Relaxed structures: P63/mmc Zr(0001) on Pm-3m FeCo(110)

5 cells of Zr(0001) on 4 of FeCo(110), with [1-100] along [001]; the film is strained by +0.9% and −1.1% in the plane and +0.1% along its normal. The learned potential PET-MAD placed the film on the substrate, for up to three pairs of terminations. DFT then relaxed up to 6 Å on each side of the interface, with the rest of the substrate held and the rest of the film rigid, and the same atoms of each slab alone.

The strained slab of P63/mmc Zr(0001) alone (Zr25), relaxed in r2SCAN+rVV10:
25
Lattice="-5.6559 0 0 -2.8279 -7.9986 0 0 0 24" pbc="T T F"
Zr -3.862 -6.55 6.958
Zr -6.701 -4.947 6.955
Zr -3.863 -3.344 6.957
Zr -1.039 -1.749 6.958
Zr -3.866 -0.145 6.958
Zr -7.667 -6.534 9.376
Zr -4.84 -4.936 9.375
Zr -2.011 -3.337 9.374
Zr -4.838 -1.735 9.375
Zr -2.01 -0.137 9.376
Zr -3.824 -6.543 12.001
Zr -6.652 -4.944 12.001
Zr -3.824 -3.344 12.001
Zr -0.996 -1.744 12.001
Zr -3.824 -0.144 12.001
Zr -7.64 -6.552 14.61
Zr -4.812 -4.952 14.61
Zr -1.985 -3.353 14.61
Zr -4.812 -1.753 14.61
Zr -1.985 -0.153 14.61
Zr -3.846 -6.559 17.037
Zr -6.674 -4.959 17.037
Zr -3.846 -3.359 17.037
Zr -1.018 -1.759 17.037
Zr -3.846 -0.16 17.037
